Relaxed surfaces of Cu2ZnGeTe3S (Cm)

Miller indices refer to the conventional cell with roughly a = 8.3 Å, b = 8.4 Å, c = 7.1 Å, beta = 125.1°. A slab's termination, or an adsorbate's site, needn't be the most stable one. Unless it was free, the lattice is the bulk crystal's, which may come from another functional.

A (10-1) slab with H added as an adsorbate (6 Cu, 3 Ge, 1 H, 3 S, 9 Te and 3 Zn atoms), relaxed in RPBE with the first 16 atoms held:
25
Lattice="7.315 0 0 0 8.5091 0 0 0 22.1753" pbc="T T F"
Ge 6.26 0 5.446
Cu 2.491 2.289 6.545
Cu 2.491 6.22 6.545
Zn 6.381 4.255 6.63
Te 1.377 0 6.752
Te 5.021 2.029 6.873
S 1.423 4.255 6.851
Te 5.021 6.48 6.873
Ge 1.339 4.255 9.302
Zn 1.539 0 9.515
Cu 4.943 1.901 9.559
Cu 4.943 6.608 9.559
Te 3.901 4.255 10.171
S 3.855 0 10.333
Te 0.103 2.132 10.374
Te 0.103 6.378 10.374
Ge 3.849 0 12.742
Zn 3.873 4.255 12.889
Cu 0.213 2.252 13.01
Cu 0.213 6.257 13.01
S 6.332 4.255 13.473
Te 6.346 0 13.619
Te 2.663 2.082 13.932
Te 2.663 6.427 13.932
H 6.174 4.255 14.82

A (10-1) slab with H added as an adsorbate (6 Cu, 3 Ge, 1 H, 3 S, 9 Te and 3 Zn atoms), relaxed in RPBE with the first 16 atoms held:
25
Lattice="7.315 0 0 0 8.5091 0 0 0 22.1753" pbc="T T F"
Ge 6.26 0 5.446
Cu 2.491 2.289 6.545
Cu 2.491 6.22 6.545
Zn 6.381 4.255 6.63
Te 1.377 0 6.752
Te 5.021 2.029 6.873
S 1.423 4.255 6.851
Te 5.021 6.48 6.873
Ge 1.339 4.255 9.302
Zn 1.539 0 9.515
Cu 4.943 1.901 9.559
Cu 4.943 6.608 9.559
Te 3.901 4.255 10.171
S 3.855 0 10.333
Te 0.103 2.132 10.374
Te 0.103 6.378 10.374
Ge 3.867 8.498 12.742
Cu 0.602 1.661 12.821
Zn 3.943 4.354 12.924
Cu 0.129 6.235 13.006
H 6.671 3.425 13.19
Te 6.316 8.445 13.74
S 6.144 4.52 13.826
Te 2.592 6.459 13.891
Te 2.801 2.093 13.971

A (100) slab with H added as an adsorbate (6 Cu, 3 Ge, 1 H, 3 S, 9 Te and 3 Zn atoms), relaxed in RPBE with the first 16 atoms held:
25
Lattice="7.2444 0 0 0 8.5091 0 0 0 22.2443" pbc="T T F"
Ge 6.438 0 5.633
Cu 2.398 1.88 6.6
Zn 6.087 4.255 6.61
Cu 2.398 6.629 6.6
Te 1.466 4.255 6.828
S 1.245 0 6.931
Te 4.917 1.971 6.886
Te 4.917 6.538 6.886
Zn 1.321 0 9.335
Cu 4.818 2.354 9.56
Ge 1.457 4.255 9.593
Cu 4.818 6.155 9.56
Te 3.899 0 10.343
S 3.73 4.255 10.333
Te 0.039 2.132 10.409
Te 0.039 6.378 10.409
Zn 3.617 4.255 12.832
Ge 3.886 0 13.041
Cu 0.07 1.825 13.089
Cu 0.07 6.684 13.089
Te 6.245 4.255 13.631
S 6.091 0 13.73
Te 2.525 2.074 14.012
Te 2.525 6.435 14.012
H 5.869 4.255 15.272

A (100) slab with H added as an adsorbate (6 Cu, 3 Ge, 1 H, 3 S, 9 Te and 3 Zn atoms), relaxed in RPBE with the first 16 atoms held:
25
Lattice="7.2444 0 0 0 8.5091 0 0 0 22.2443" pbc="T T F"
Ge 6.438 0 5.633
Cu 2.398 1.88 6.6
Zn 6.087 4.255 6.61
Cu 2.398 6.629 6.6
Te 1.466 4.255 6.828
S 1.245 0 6.931
Te 4.917 1.971 6.886
Te 4.917 6.538 6.886
Zn 1.321 0 9.335
Cu 4.818 2.354 9.56
Ge 1.457 4.255 9.593
Cu 4.818 6.155 9.56
Te 3.899 0 10.343
S 3.73 4.255 10.333
Te 0.039 2.132 10.409
Te 0.039 6.378 10.409
Zn 3.809 4.255 12.837
Ge 3.654 0 13.009
Cu 0.066 2.081 13.068
Cu 0.066 6.428 13.068
S 6.147 0 13.489
Te 2.511 2.138 14.045
Te 6.213 4.255 13.973
Te 2.511 6.371 14.045
H 6.017 0 14.839

A (010) slab with Te6 beyond the crystal's formula (12 Cu, 6 Ge, 6 S, 24 Te and 6 Zn atoms), relaxed in r2SCAN+rVV10:
54
Lattice="8.1847 0 0 0.1038 11.5566 0 0 0 30.7859" pbc="T T F"
Te 3.998 2.175 7.88
Te 6.306 3.377 8.686
Te 2.37 9.927 8.854
Te 2.127 3.837 9.039
Te 6.277 10.155 9.145
Cu 4.082 0.069 9.551
Cu 0.398 11.064 9.734
Zn 2.034 8.502 11.024
Te 4.271 6.929 11.088
Zn 5.978 2.722 11.163
S 8.201 7.227 11.17
Ge 6.34 8.533 11.194
Ge 2.212 2.661 11.353
Te 0.037 1.199 11.53
S 4.061 1.315 11.452
Cu 8.18 5.929 13.006
Te 6.145 4.382 13.249
Cu 4.175 11.514 13.236
Te 2.049 4.413 13.285
Te 2.14 10.013 13.294
Cu 4.118 5.928 13.426
Te 6.217 10.03 13.375
Cu 0.107 11.473 13.733
Te 4.125 1.302 15.393
S 8.172 1.424 15.393
Zn 1.92 2.822 15.393
Ge 6.289 2.828 15.393
Te 0.124 6.944 15.393
S 4.091 7.059 15.393
Zn 6.047 8.376 15.393
Ge 2.266 8.482 15.393
Cu 0.107 11.473 17.053
Cu 4.118 5.928 17.36
Te 6.217 10.03 17.411
Te 2.049 4.413 17.501
Te 6.145 4.382 17.536
Te 2.14 10.013 17.492
Cu 4.175 11.514 17.55
Cu 8.18 5.929 17.779
Te 0.037 1.199 19.256
S 4.061 1.315 19.334
Ge 2.212 2.661 19.433
Zn 5.978 2.722 19.623
S 8.201 7.227 19.616
Ge 6.34 8.533 19.592
Te 4.271 6.929 19.698
Zn 2.034 8.502 19.762
Cu 0.398 11.064 21.052
Cu 4.082 0.069 21.235
Te 6.277 10.155 21.641
Te 2.127 3.837 21.746
Te 2.37 9.927 21.932
Te 6.306 3.377 22.1
Te 3.998 2.175 22.906

A (010) slab with Ge2S2Te6 beyond the crystal's formula (8 Cu, 6 Ge, 6 S, 18 Te and 4 Zn atoms), relaxed in r2SCAN+rVV10:
42
Lattice="8.1847 0 0 0.1038 11.5566 0 0 0 26.6601" pbc="T T F"
Te 6.651 4.154 7.116
Te 1.058 4.849 7.59
S 4.327 6.808 8.902
Te 4.104 1.29 9.05
S 8.12 1.347 9.273
Ge 6.309 2.699 9.267
Te 0.31 7.029 9.28
Zn 1.815 2.729 9.363
Ge 2.734 7.735 9.977
Cu 4.115 5.912 11
Te 6.254 9.906 11.051
Te 2.21 10.06 11.13
Cu 8.183 11.525 11.06
Te 6.146 4.322 11.324
Cu 4.203 0.015 11.361
Te 2.082 4.318 11.398
Cu 8.19 5.862 11.532
Te 0.165 1.062 13.33
S 4.164 1.194 13.33
Ge 2.32 2.6 13.33
Zn 6.065 2.598 13.33
Te 4.233 7.094 13.33
S 8.206 7.237 13.33
Zn 1.98 8.629 13.33
Ge 6.365 8.709 13.33
Cu 8.19 5.862 15.128
Cu 4.203 0.015 15.3
Te 2.082 4.318 15.262
Te 6.146 4.322 15.336
Te 2.21 10.06 15.53
Te 6.254 9.906 15.609
Cu 8.183 11.525 15.6
Cu 4.115 5.912 15.66
Ge 2.734 7.735 16.683
Zn 1.815 2.729 17.297
S 8.12 1.347 17.387
Ge 6.309 2.699 17.393
Te 0.31 7.029 17.38
Te 4.104 1.29 17.61
S 4.327 6.808 17.758
Te 1.058 4.849 19.07
Te 6.651 4.154 19.544

A (010) slab with Cu2Te2 beyond the crystal's formula (8 Cu, 3 Ge, 3 S, 11 Te and 3 Zn atoms), relaxed in r2SCAN+rVV10:
28
Lattice="7.0508 0 0 -2.3606 6.7075 0 0 0 27.0919" pbc="T T F"
Te 2.671 0.81 6.954
Te 4.743 4.19 7.263
Cu -1.799 6.629 7.848
Cu 2.559 3.075 8.067
Zn 1.096 6.555 9.202
Ge -1.046 3.405 9.372
S 1.154 4.154 9.416
Te 5.991 0.779 9.515
Cu 2.259 3.38 11.236
Te 2.322 0.829 11.439
Te 4.663 4.196 11.485
Cu 6.983 0.023 11.739
Ge 3.671 0.052 13.546
S 5.879 0.77 13.546
Zn 5.904 3.139 13.546
Te 1.353 4.115 13.546
Cu 6.983 0.023 15.353
Te 4.663 4.196 15.607
Te 2.322 0.829 15.653
Cu 2.259 3.38 15.856
Te 5.991 0.779 17.577
Ge -1.046 3.405 17.72
S 1.154 4.154 17.676
Zn 1.096 6.555 17.89
Cu 2.559 3.075 19.025
Cu -1.799 6.629 19.244
Te 4.743 4.19 19.828
Te 2.671 0.81 20.138

A (010) slab with GeSTe9Zn beyond the crystal's formula (10 Cu, 6 Ge, 6 S, 24 Te and 6 Zn atoms), relaxed in r2SCAN+rVV10:
52
Lattice="8.1847 0 0 0.1038 11.5566 0 0 0 30.7859" pbc="T T F"
Te 4.142 2.14 7.918
Te 6.415 3.437 8.695
Te 2.244 3.781 9.048
Te 6.154 10.148 9.157
Te 1.823 10.643 9.543
Cu 4.08 0.044 9.659
Zn 5.988 2.747 11.098
Te 4.141 6.971 11.083
S 8.118 7.228 11.149
Zn 1.925 8.525 11.201
Ge 6.248 8.551 11.17
Te 0.285 0.873 11.265
Ge 2.311 2.578 11.349
S 4.189 1.304 11.519
Cu 8.194 5.928 12.978
Te 6.23 4.287 13.232
Te 2.025 4.327 13.261
Cu 4.258 11.465 13.275
Cu 4.139 5.803 13.375
Te 2.211 9.979 13.401
Te 6.271 9.963 13.396
Cu 0.154 11.467 13.614
Te 4.131 1.284 15.393
S 8.174 1.307 15.393
Zn 1.891 2.762 15.393
Ge 6.318 2.75 15.393
Te 0.193 6.867 15.393
S 4.171 6.904 15.393
Zn 6.09 8.288 15.393
Ge 2.365 8.352 15.393
Cu 0.154 11.467 17.172
Cu 4.139 5.803 17.41
Te 2.211 9.979 17.385
Te 6.271 9.963 17.39
Te 2.025 4.327 17.525
Cu 4.258 11.465 17.511
Te 6.23 4.287 17.553
Cu 8.194 5.928 17.808
S 4.189 1.304 19.267
Ge 2.311 2.578 19.437
Te 0.285 0.873 19.521
S 8.118 7.228 19.637
Zn 1.925 8.525 19.585
Ge 6.248 8.551 19.616
Zn 5.988 2.747 19.688
Te 4.141 6.971 19.703
Cu 4.08 0.044 21.127
Te 1.823 10.643 21.243
Te 6.154 10.148 21.629
Te 2.244 3.781 21.738
Te 6.415 3.437 22.091
Te 4.142 2.14 22.868

A (010) slab with Ge2S2Te8 beyond the crystal's formula (8 Cu, 6 Ge, 6 S, 20 Te and 4 Zn atoms), relaxed in r2SCAN+rVV10:
44
Lattice="8.1847 0 0 0.1038 11.5566 0 0 0 26.6601" pbc="T T F"
Te 2.619 9.851 7.063
Te 7.073 4.623 7.527
Te 5.158 10.683 7.602
S 8.156 1.123 9.114
Te 7.97 6.863 9.106
Te 4.244 1.378 9.186
S 4.064 6.97 9.21
Ge 2.268 8.319 9.19
Ge 6.659 2.685 9.266
Zn 5.762 8.503 9.315
Cu 0.061 0.014 11.023
Te 2.085 4.1 11.07
Cu 4.08 5.678 11.067
Te 2.189 10.028 11.215
Te 6.288 10.068 11.335
Cu 4.138 0.101 11.409
Te 6.177 4.198 11.353
Cu 0.093 5.713 11.466
Te 0.106 1.148 13.33
S 3.968 1.298 13.33
Zn 6.003 2.508 13.33
Ge 2.168 2.83 13.33
Te 4.192 6.866 13.33
S 0.08 7.047 13.33
Ge 6.346 8.386 13.33
Zn 2.031 8.463 13.33
Cu 0.093 5.713 15.194
Cu 4.138 0.101 15.251
Te 6.177 4.198 15.307
Te 6.288 10.068 15.325
Te 2.189 10.028 15.446
Cu 0.061 0.014 15.637
Te 2.085 4.1 15.59
Cu 4.08 5.678 15.593
Zn 5.762 8.503 17.345
Ge 6.659 2.685 17.394
S 4.064 6.97 17.45
S 8.156 1.123 17.546
Te 4.244 1.378 17.474
Ge 2.268 8.319 17.47
Te 7.97 6.863 17.554
Te 7.073 4.623 19.133
Te 5.158 10.683 19.058
Te 2.619 9.851 19.597

A (010) slab with Cu4Ge2S2Te6 beyond the crystal's formula (12 Cu, 6 Ge, 6 S, 18 Te and 4 Zn atoms), relaxed in r2SCAN+rVV10:
46
Lattice="8.1847 0 0 0.1038 11.5566 0 0 0 27.0919" pbc="T T F"
Te 2.299 9.784 7.091
Te 6.313 10.05 7.381
Cu 0.39 11.002 8.074
Cu 4.091 11.157 8.157
S 4.367 1.451 9.284
Zn 2.004 8.47 9.321
Te 4.236 6.917 9.367
Te 0.05 1.487 9.454
S 8.17 7.211 9.47
Ge 6.314 8.505 9.463
Ge 2.44 2.037 10.174
Cu 3.913 0.194 11.17
Te 6.167 4.266 11.342
Cu 8.137 5.853 11.27
Te 2.112 4.358 11.415
Te 2.016 10.152 11.443
Te 6.084 10.173 11.503
Cu 8.025 0.148 11.658
Cu 4.218 5.844 11.705
Te 4.117 1.341 13.546
S 8.104 1.436 13.546
Zn 1.847 2.841 13.546
Ge 6.286 2.911 13.546
Te 0.109 7.024 13.546
S 4.08 7.152 13.546
Zn 6.013 8.527 13.546
Ge 2.249 8.6 13.546
Cu 8.025 0.148 15.434
Cu 4.218 5.844 15.387
Te 2.016 10.152 15.649
Te 6.084 10.173 15.589
Te 2.112 4.358 15.677
Te 6.167 4.266 15.75
Cu 8.137 5.853 15.822
Cu 3.913 0.194 15.921
Ge 2.44 2.037 16.918
Te 0.05 1.487 17.638
S 8.17 7.211 17.622
Ge 6.314 8.505 17.629
Te 4.236 6.917 17.725
S 4.367 1.451 17.808
Zn 2.004 8.47 17.771
Cu 4.091 11.157 18.935
Cu 0.39 11.002 19.018
Te 6.313 10.05 19.711
Te 2.299 9.784 20.001

A (010) slab with GeSTe5Zn beyond the crystal's formula (4 Cu, 3 Ge, 3 S, 11 Te and 3 Zn atoms), relaxed in r2SCAN+rVV10:
24
Lattice="7.0508 0 0 -2.3606 6.7075 0 0 0 26.6601" pbc="T T F"
Te 3.019 1.121 6.982
Te 4.244 3.547 7.192
Te 1.316 4.172 9.104
Ge 3.862 0.086 9.212
S 6.039 0.66 9.25
Zn 5.884 2.988 9.151
Cu 0.055 0.024 11.103
Te 4.736 4.199 11.243
Te 2.42 0.919 11.251
Cu 2.249 3.503 11.392
Te 6.144 0.778 13.33
Ge -0.96 3.416 13.33
S 1.257 4.166 13.33
Zn 1.263 6.557 13.33
Cu 2.249 3.503 15.268
Te 2.42 0.919 15.409
Te 4.736 4.199 15.417
Cu 0.055 0.024 15.558
Ge 3.862 0.086 17.448
S 6.039 0.66 17.41
Zn 5.884 2.988 17.509
Te 1.316 4.172 17.556
Te 4.244 3.547 19.468
Te 3.019 1.121 19.678

A (010) slab with GeSTeZn beyond the crystal's formula (6 Cu, 4 Ge, 4 S, 10 Te and 4 Zn atoms), relaxed in r2SCAN+rVV10:
28
Lattice="7.0508 0 0 -2.3606 6.7075 0 0 0 26.6544" pbc="T T F"
Ge 3.704 0.185 6.824
Te 1.523 4.141 6.986
S 5.979 0.701 7.179
Zn -0.652 2.891 7.586
Cu 0.015 0.04 9.026
Te 4.685 4.19 9.148
Te 2.433 0.805 9.158
Cu 2.251 3.353 9.328
S 1.218 4.096 11.223
Zn 1.232 6.469 11.231
Te 6.081 0.752 11.301
Ge -1.006 3.396 11.25
Cu 2.297 3.374 13.069
Te 2.348 0.831 13.306
Te 4.694 4.185 13.349
Cu 7.003 0.021 13.586
Ge 3.699 0.043 15.404
S 5.924 0.742 15.431
Zn 5.938 3.115 15.423
Te 1.375 4.106 15.353
Cu 6.956 -0.001 17.326
Te 2.339 0.836 17.506
Te 4.778 4.159 17.496
Cu 2.36 3.394 17.628
Zn 1.693 6.245 19.069
S 1.273 4.054 19.475
Te 6.229 0.787 19.668
Ge -1.002 3.539 19.83

A (010) slab with Cu4Ge4S2Te8 beyond the crystal's formula (12 Cu, 8 Ge, 6 S, 20 Te and 4 Zn atoms), relaxed in r2SCAN+rVV10:
50
Lattice="8.1847 0 0 0.1038 11.5566 0 0 0 30.7915" pbc="T T F"
Te 0.227 4.834 7.695
S 7.829 1.17 9.18
Te 8.211 7.161 9.187
Ge 7.879 3.235 9.68
Ge 2.462 7.488 10.141
Cu 7.802 0.012 11.083
Te 1.915 4.07 11.146
Te 1.889 9.912 11.109
Te 6.002 9.88 11.078
Cu 3.847 5.819 11.153
Te 6.105 4.473 11.254
Cu 0.11 5.985 11.499
Cu 3.968 11.06 12.023
S 3.921 1.347 13.239
Zn 5.917 2.712 13.235
Ge 6.233 8.527 13.239
Ge 1.999 2.656 13.346
Te 8.066 1.101 13.364
Te 4.065 6.969 13.41
S 8.115 7.166 13.39
Zn 1.854 8.556 13.357
Cu 3.934 0.022 15.065
Cu 8.055 5.74 15.129
Te 6.08 10.09 15.335
Te 1.91 4.258 15.406
Te 6.003 4.258 15.386
Te 1.988 10.09 15.456
Cu 8.026 0.022 15.726
Cu 3.963 5.74 15.663
Te 3.974 1.101 17.427
Ge 6.091 2.656 17.446
Te 8.157 6.969 17.382
S 4.023 7.166 17.401
Zn 5.947 8.556 17.435
S 8.013 1.347 17.553
Zn 1.825 2.712 17.557
Ge 2.14 8.527 17.552
Cu 8.06 11.06 18.769
Cu 4.202 5.985 19.292
Te 2.013 4.473 19.538
Te 6.007 4.07 19.645
Cu 7.94 5.819 19.638
Cu 3.71 0.012 19.708
Te 1.909 9.88 19.714
Te 5.981 9.912 19.683
Ge 6.555 7.488 20.65
Ge 3.787 3.235 21.112
S 3.737 1.17 21.612
Te 4.119 7.161 21.605
Te 4.32 4.834 23.096

A (010) slab with Cu4Ge4S4Te8 beyond the crystal's formula (12 Cu, 8 Ge, 8 S, 20 Te and 4 Zn atoms), relaxed in r2SCAN+rVV10:
52
Lattice="8.1847 0 0 0.1038 11.5566 0 0 0 30.7915" pbc="T T F"
Te 0.131 4.891 7.761
S 4.068 6.865 8.833
S 7.888 1.185 9.158
Te 8.149 7.116 9.347
Ge 7.962 3.232 9.748
Ge 2.462 7.748 9.908
Cu 4.081 6.044 10.901
Cu 7.821 0.07 11.076
Te 6.051 9.908 11.083
Te 1.93 4.146 11.181
Te 1.927 10.018 11.17
Te 6.064 4.324 11.268
Cu 8.152 5.86 11.644
Cu 4.022 11.11 12.005
Ge 6.2 8.516 13.235
S 3.925 1.34 13.291
Ge 2.009 2.668 13.327
Zn 5.925 2.66 13.282
Te 4.023 6.935 13.294
Zn 1.819 8.516 13.342
Te 8.101 1.082 13.366
S 8.071 7.152 13.443
Cu 4.021 11.537 15.084
Cu 8.038 5.744 15.21
Te 6.058 10.052 15.342
Te 1.903 4.245 15.401
Te 5.995 4.245 15.39
Te 1.966 10.052 15.449
Cu 3.945 5.744 15.581
Cu 8.114 11.537 15.707
S 3.978 7.152 17.348
Te 4.008 1.082 17.426
Zn 5.911 8.516 17.449
S 8.017 1.34 17.5
Zn 1.833 2.66 17.509
Ge 6.101 2.668 17.464
Te 8.115 6.935 17.498
Ge 2.108 8.516 17.556
Cu 8.114 11.11 18.787
Cu 4.06 5.86 19.148
Te 1.971 4.324 19.524
Te 6.023 4.146 19.61
Te 6.02 10.018 19.621
Cu 3.728 0.07 19.716
Te 1.959 9.908 19.708
Cu 8.174 6.044 19.891
Ge 6.554 7.748 20.884
Ge 3.87 3.232 21.043
Te 4.056 7.116 21.444
S 3.795 1.185 21.634
S 8.16 6.865 21.959
Te 4.224 4.891 23.031

A (31-1) slab (10 Cu, 5 Ge, 5 S, 15 Te and 5 Zn atoms), relaxed in r2SCAN+rVV10 with the first 15 atoms held:
40
Lattice="7.1035 0 0 -0.135 10.8615 0 0 0 26.7069" pbc="T T F"
Zn 4.854 7.103 11.215
Te 2.33 7.829 11.371
Cu 3.654 2.979 11.623
Te 1.369 4.102 11.98
Ge 2.41 10.301 12.195
Te 0.059 0.085 12.639
Cu 0.997 6.422 13.023
S 5.97 7.114 13.307
Zn 0.183 2.468 13.747
Te 4.763 3.193 13.903
Cu 5.952 9.206 14.155
Te 3.667 10.328 14.512
Ge 4.843 5.666 14.727
Te 2.356 6.311 15.171
Cu 3.43 1.787 15.555
Te 2.288 9.507 7.316
Ge 4.09 7.718 7.822
S 1.001 5.547 8.144
Cu 3.135 5.663 8.473
Te -0.009 1.722 8.589
Zn 2.259 0.561 9.03
Cu 1.308 7.689 8.965
Te 5.981 8.7 9.459
Ge 0.172 4.097 9.635
Te 4.752 4.695 10.102
Cu 5.901 0.262 10.37
S 3.708 0.871 10.792
S 1.332 2.554 15.755
Zn 2.576 8.684 16.379
Te 0.013 9.431 16.471
Cu 1.38 4.577 16.79
Ge 0.243 1.101 17.134
Te 6.047 5.736 17.065
Cu 5.31 8.133 17.6
Te 4.863 1.596 17.735
Zn 4.253 4.087 17.943
S 3.379 8.599 18.485
Cu 3.127 10.751 18.681
Te 2.056 4.208 19.226
Te 1.473 1.411 19.462

A (22-3) slab (12 Cu, 6 Ge, 6 S, 18 Te and 6 Zn atoms), relaxed in r2SCAN+rVV10 with the first 16 atoms held:
48
Lattice="5.8152 0 0 -0.0376 16.4477 0 0 0 24.819" pbc="T T F"
Te 2.812 1.193 11.216
Ge 1.262 15.482 11.228
Zn 1.49 7.442 11.342
S 2.859 9.378 11.35
Cu 1.553 11.219 11.344
Te 2.854 5.193 11.409
Te 2.839 13.414 11.406
Cu 1.261 3.214 11.56
Ge 4.16 9.327 13.271
Te 5.673 11.485 13.259
Zn 4.388 1.287 13.385
S 5.758 3.223 13.393
Cu 4.452 5.064 13.387
Te 5.738 7.259 13.449
Te 5.715 15.486 13.451
Cu 4.123 13.507 13.603
Te 2.922 9.089 6.816
Te 3.032 0.917 6.856
Te 2.956 13.467 7.17
S 2.983 5.163 7.402
Zn 2.035 3.059 7.761
Cu 1.858 7.046 7.795
Cu 1.697 15.506 7.928
Ge 2.185 11.145 8.097
Cu 4.277 0.945 9.085
Ge 4.29 5.216 9.227
Te 5.663 7.464 9.206
Cu 3.89 9.469 9.217
Te 5.738 11.326 9.337
Zn 4.476 13.737 9.287
S -0.031 15.657 9.326
Te 5.753 3.061 9.363
Ge 1.282 3.138 15.332
Te 2.706 5.352 15.269
S 2.796 13.407 15.39
Cu 1.485 15.222 15.441
Te 2.812 1.004 15.486
Te 2.755 9.319 15.492
Zn 1.315 11.585 15.502
Cu 1.099 7.349 15.73
Zn 4.708 5.47 16.947
Cu 4.808 9.206 16.956
Cu 4.714 1.143 17.05
Ge 3.938 13.428 17.472
Te 5.724 15.384 17.465
Te 0.077 3.261 17.626
S 5.711 7.328 17.598
Te 5.723 11.426 17.673

A (221) slab (10 Cu, 5 Ge, 5 S, 15 Te and 5 Zn atoms), relaxed in r2SCAN+rVV10 with the first 8 atoms held:
40
Lattice="5.8152 0 0 0.1837 16.3432 0 0 0 22.8185" pbc="T T F"
Cu 4.691 15.419 11.242
Te 2.91 1.054 11.383
Ge 4.271 3.277 11.393
Te 3.005 9.228 11.381
S 2.97 5.198 11.456
Cu 4.289 7.03 11.46
Te 2.996 13.503 11.496
Zn 4.572 11.333 11.577
Te 2.794 1.235 7.036
Te 2.655 5.425 7.13
S 2.982 9.472 7.064
Te 2.92 13.5 7.19
Cu 3.842 3.373 7.784
Cu 3.935 11.283 7.84
Ge 3.677 7.623 8.026
Zn 4.253 15.633 8.027
Cu 1.899 9.294 9.065
Cu 1.483 0.919 9.218
Te 5.806 3.052 9.292
Te 0.142 11.243 9.308
Ge 1.481 13.496 9.325
Te 5.844 7.445 9.433
Zn 1.563 5.113 9.525
S 0.266 15.456 9.46
Te 0.108 7.102 13.443
Ge 1.324 9.422 13.429
Zn 1.437 1.238 13.543
Cu 1.931 5.213 13.512
S 0.147 11.417 13.471
Te 5.984 15.329 13.471
Te 5.788 3.403 13.556
Cu 1.597 13.182 13.649
Cu 4.203 11.361 14.79
Cu 3.782 2.967 15.027
Zn 3.815 7.033 14.992
Ge 3.938 15.482 14.986
S 2.796 1.06 15.492
Te 2.789 9.403 15.567
Te 2.989 13.294 15.832
Te 2.682 4.998 15.953

A (13-2) slab (10 Cu, 5 Ge, 5 S, 15 Te and 5 Zn atoms), relaxed in r2SCAN+rVV10 with the first 16 atoms held:
40
Lattice="7.1035 0 0 2.3132 12.7454 0 0 0 24.6589" pbc="T T F"
Te 4.745 10.996 10.363
Cu 1.072 0.398 10.497
Te 8.488 9.065 10.763
Ge 7.232 11.364 11.054
Te 4.778 7.05 11.446
S 1.315 5.045 11.936
Cu 3.67 9.291 11.919
Zn 7.302 7.122 12.185
Te 4.805 3.101 12.521
Cu 3.445 5.248 12.655
Te 1.444 1.17 12.921
Ge 7.291 3.469 13.213
Te 7.151 11.901 13.604
Cu 3.73 1.397 14.077
S 3.688 9.896 14.094
Zn 2.572 11.973 14.343
Te 2.402 9.856 6.758
S 6.022 7.871 7.74
Te 2.412 5.993 8.104
Zn 4.519 9.545 8.124
Cu 8.222 8.22 8.321
Cu 8.884 11.595 8.334
Te 6.163 4.096 8.528
Ge 4.876 6.319 8.921
Te 2.327 2.116 9.016
Cu 1.33 4.357 9.748
S 6.005 0.253 9.871
Zn 4.722 2.387 9.916
Te 7.334 8.097 14.657
Cu 5.783 10.166 14.94
Te 3.761 6.202 15.094
Cu 6.202 6.094 15.486
Te 7.299 3.908 15.846
Zn 2.763 4.014 15.821
Ge 2.628 8.627 15.832
Ge 2.611 0.24 16.294
S 3.938 2.141 16.315
Cu 6.115 1.783 16.35
Te 9.213 12.281 16.965
Te 6.497 11.156 17.26

A (041) slab (12 Cu, 6 Ge, 6 S, 18 Te and 6 Zn atoms), relaxed in r2SCAN+rVV10 with the first 20 atoms held:
48
Lattice="8.1847 0 0 -3.9886 12.2729 0 0 0 25.402" pbc="T T F"
Te 2.052 0.714 10.486
Te 6.144 0.712 10.491
Ge 1.95 8.337 11.02
Zn -1.845 8.382 11.036
S 0.101 9.657 11.492
Te 4.1 9.773 11.534
Cu 4.151 4.817 11.723
Cu 0.058 4.67 12.135
Te -1.989 6.155 12.431
Te 2.104 6.153 12.436
Ge 1.898 1.505 12.966
Zn 6.288 1.55 12.982
S 0.049 2.826 13.438
Te 4.048 2.941 13.479
Cu 0.11 10.258 13.669
Cu 4.203 10.111 14.081
Te -1.937 11.594 14.382
Te 2.156 11.596 14.376
Ge -2.142 6.946 14.911
Zn 2.247 6.991 14.927
Ge -2.244 9.889 6.72
Te -0.092 11.42 7.548
S 4.226 11.26 7.584
Zn 2.2 10.259 7.759
Te 2.109 7.684 8.457
Te -2.099 7.791 8.489
Ge 5.958 2.663 8.608
Cu -0.042 6.462 8.585
Cu 4.154 6.246 8.853
S 4.239 4.166 9.544
Zn 2.225 3.144 9.632
Te -0.107 4.197 9.564
Cu 4.18 11.642 9.784
Cu 0.126 11.47 10.114
S 4.194 8.277 15.361
Te 0.02 8.378 15.362
Cu 0.05 3.564 15.612
Cu 4.116 3.38 16.016
Te 2.094 4.874 16.431
Te 6.173 4.86 16.45
Ge 6.013 0.242 16.855
Zn 2.144 0.214 16.957
S 4.152 1.468 17.231
Cu 4.23 9.533 17.201
Te -0.08 1.716 17.409
Cu -0.173 9.629 17.497
Te 2.097 10.383 18.352
Te -2.147 10.527 18.649

A (31-2) slab (10 Cu, 5 Ge, 5 S, 15 Te and 5 Zn atoms), relaxed in r2SCAN+rVV10 with the first 15 atoms held:
40
Lattice="7.1035 0 0 0.0753 10.9011 0 0 0 27.2305" pbc="T T F"
Zn 0.259 3.722 11.533
Te 6.25 10.013 11.65
Cu 1.357 0.165 12.177
Te 0.134 6.204 12.399
Ge 2.621 6.976 12.531
S 1.375 2.257 13.026
Cu 3.505 2.951 13.305
Te 2.54 9.323 13.663
Zn 5.065 9.952 14.057
Te 3.877 5.342 14.173
Cu 6.162 6.395 14.7
Te 4.864 1.533 14.923
Ge 0.248 2.305 15.054
S 6.181 8.487 15.549
Cu 1.207 9.181 15.828
S 5.963 0.525 8.092
Te 0.167 7.102 8.284
Cu 0.7 1.526 8.78
Cu 6.509 9.401 8.804
Te 1.311 3.901 9.116
Zn 2.156 8.222 9.398
Te 2.467 10.842 9.768
Ge 4.879 0.734 10.036
Cu 3.376 4.853 10.059
S 3.797 6.981 10.524
Cu 6.144 7.655 10.551
Te 4.815 3.119 11.128
Te 0.184 4.656 16.172
Zn 2.667 5.452 16.568
Te 1.497 0.683 16.655
Cu 3.854 1.709 17.346
Ge 5.009 8.435 17.572
Te 2.423 7.782 17.689
S 3.938 3.939 17.852
Cu 6.082 4.512 18.43
Zn 6.908 1.22 18.588
Te 4.842 10.765 18.905
Te 6.458 6.956 19.081
Ge 3.176 2.807 19.693
Te 0.482 3.155 20.068

A (11-1) slab (6 Cu, 3 Ge, 3 S, 9 Te and 3 Zn atoms), relaxed in r2SCAN+rVV10 with the first 10 atoms held:
24
Lattice="5.8152 0 0 -2.8987 6.4852 0 0 0 28.8392" pbc="T T F"
Te 2.812 0.24 11.347
Cu 1.261 2.05 12.311
Te 2.854 3.976 12.79
Zn 1.49 6.131 13.436
S -0.057 1.48 14.053
Cu -1.363 3.23 14.627
Te -0.077 5.294 15.377
Ge 1.244 0.827 15.86
Te 2.757 2.88 16.528
Cu 1.206 4.69 17.492
Te 3.066 1.37 7.042
Cu -1.528 6.41 7.975
Zn 2.004 3.114 8.52
S 2.807 5.279 9.03
Cu 4.249 0.641 9.225
Te -0.058 2.59 10.116
Ge -1.55 4.664 10.722
Te 5.737 0.158 17.955
Zn 4.266 2.208 18.626
S -0.417 4.238 19.116
Cu -1.448 6.11 19.934
Ge 1.615 3.705 19.971
Te 3.16 1.293 20.81
Te 2.273 5.741 21.48
